Relaxed structures: Cr(110) on BaF2(111) (fluorite structure)

The metal film is strained to fit the substrate, and the learned potential PET-MAD placed it. DFT then relaxed the substrate's upper half and the film's two nearest planes, with the rest of the film rigid.

The substrate's slab alone (24 Ba and 48 F atoms), relaxed in r2SCAN+rVV10:
72
Lattice="-4.3568 7.5463 0 -13.0705 -7.5463 0 0 0 28.0924" pbc="T T F"
F -13.065 -5.031 5.5
F -15.243 -1.258 5.5
F -10.886 -1.258 5.5
F -6.53 -1.258 5.5
F -13.065 2.515 5.5
F -8.708 2.515 5.5
F -4.351 2.515 5.5
F -6.53 6.288 5.5
Ba -13.069 -2.516 6.322
Ba -8.712 -2.516 6.322
Ba -15.247 1.257 6.322
Ba -10.89 1.257 6.322
Ba -6.533 1.257 6.322
Ba -2.176 1.257 6.322
Ba -8.712 5.03 6.322
Ba -4.355 5.03 6.322
F -15.243 -3.773 7.232
F -10.886 -3.773 7.232
F -17.422 0 7.232
F -13.065 0 7.232
F -8.708 0 7.232
F -4.351 0 7.232
F -10.886 3.774 7.232
F -6.529 3.774 7.232
F -10.89 -6.288 8.972
F -13.069 -2.514 8.972
F -8.712 -2.514 8.972
F -4.355 -2.514 8.972
F -10.89 1.259 8.972
F -6.534 1.259 8.972
F -2.177 1.259 8.972
F -4.355 5.032 8.972
Ba -10.892 -3.773 9.886
Ba -6.535 -3.773 9.886
Ba -13.07 0 9.886
Ba -8.714 0 9.886
Ba -4.357 0 9.886
Ba 0 0 9.886
Ba -6.535 3.773 9.886
Ba -2.178 3.773 9.886
F -13.067 -5.03 10.798
F -15.245 -1.257 10.798
F -10.888 -1.257 10.798
F -6.531 -1.257 10.798
F -13.067 2.516 10.798
F -8.71 2.516 10.798
F -4.353 2.516 10.798
F -6.531 6.29 10.798
F -15.243 -3.775 12.54
F -10.887 -3.775 12.54
F -17.422 -0.002 12.54
F -13.065 -0.002 12.54
F -8.708 -0.002 12.54
F -4.351 -0.002 12.54
F -10.887 3.771 12.54
F -6.53 3.771 12.54
Ba -13.068 -5.033 13.449
Ba -15.246 -1.26 13.449
Ba -10.889 -1.26 13.449
Ba -6.532 -1.26 13.449
Ba -13.068 2.513 13.449
Ba -8.711 2.513 13.449
Ba -4.354 2.513 13.449
Ba -6.532 6.286 13.449
F -13.065 -2.518 14.268
F -8.709 -2.518 14.268
F -15.244 1.255 14.268
F -10.887 1.255 14.268
F -6.53 1.255 14.268
F -2.173 1.255 14.268
F -8.709 5.028 14.268
F -4.352 5.028 14.268

The strained film alone (88 Cr atoms), relaxed in r2SCAN+rVV10:
88
Lattice="-4.3568 7.5463 0 -13.0705 -7.5463 0 0 0 28.0924" pbc="T T F"
Cr -11.583 -6.416 16.435
Cr -13.366 -4.701 16.435
Cr -10.593 -4.015 16.435
Cr -7.82 -3.329 16.435
Cr -15.148 -2.986 16.435
Cr -5.048 -2.643 16.435
Cr -12.375 -2.3 16.435
Cr -9.603 -1.614 16.435
Cr -6.83 -0.928 16.435
Cr -14.158 -0.585 16.435
Cr -4.058 -0.242 16.435
Cr -11.385 0.101 16.435
Cr -1.285 0.444 16.435
Cr -8.613 0.787 16.435
Cr -5.84 1.473 16.435
Cr -13.168 1.816 16.435
Cr -3.067 2.159 16.435
Cr -10.395 2.502 16.435
Cr -7.622 3.188 16.435
Cr -4.85 3.874 16.435
Cr -6.632 5.589 16.435
Cr -3.86 6.275 16.435
Cr -12.97 -6.759 18.528
Cr -11.979 -4.358 18.528
Cr -9.207 -3.672 18.528
Cr -6.434 -2.986 18.528
Cr -13.762 -2.643 18.528
Cr -10.989 -1.957 18.528
Cr -8.217 -1.271 18.528
Cr -15.544 -0.928 18.528
Cr -5.444 -0.585 18.528
Cr -12.772 -0.242 18.528
Cr -2.672 0.101 18.528
Cr -9.999 0.444 18.528
Cr -7.226 1.13 18.528
Cr -14.554 1.473 18.528
Cr -4.454 1.816 18.528
Cr -11.781 2.159 18.528
Cr -1.681 2.502 18.528
Cr -9.009 2.845 18.528
Cr -6.236 3.531 18.528
Cr -3.464 4.217 18.528
Cr -8.019 5.246 18.528
Cr -5.246 5.932 18.528
Cr -11.583 -6.416 20.622
Cr -13.366 -4.701 20.622
Cr -10.593 -4.015 20.622
Cr -7.821 -3.329 20.622
Cr -15.148 -2.986 20.622
Cr -5.048 -2.643 20.622
Cr -12.376 -2.3 20.622
Cr -9.603 -1.614 20.622
Cr -6.83 -0.928 20.622
Cr -14.158 -0.585 20.622
Cr -4.058 -0.242 20.622
Cr -11.386 0.101 20.622
Cr -1.285 0.444 20.622
Cr -8.613 0.787 20.622
Cr -5.84 1.473 20.622
Cr -13.168 1.816 20.622
Cr -3.068 2.159 20.622
Cr -10.395 2.502 20.622
Cr -7.623 3.188 20.622
Cr -4.85 3.874 20.622
Cr -6.633 5.589 20.622
Cr -3.86 6.275 20.622
Cr -12.97 -6.759 22.704
Cr -11.98 -4.358 22.704
Cr -9.207 -3.672 22.704
Cr -6.434 -2.986 22.704
Cr -13.762 -2.643 22.704
Cr -10.989 -1.957 22.704
Cr -8.217 -1.271 22.704
Cr -15.544 -0.928 22.704
Cr -5.444 -0.585 22.704
Cr -12.772 -0.242 22.704
Cr -2.672 0.101 22.704
Cr -9.999 0.444 22.704
Cr -7.227 1.13 22.704
Cr -14.554 1.473 22.704
Cr -4.454 1.816 22.704
Cr -11.781 2.159 22.704
Cr -1.682 2.502 22.704
Cr -9.009 2.845 22.704
Cr -6.236 3.531 22.704
Cr -3.464 4.217 22.704
Cr -8.019 5.246 22.704
Cr -5.246 5.932 22.704
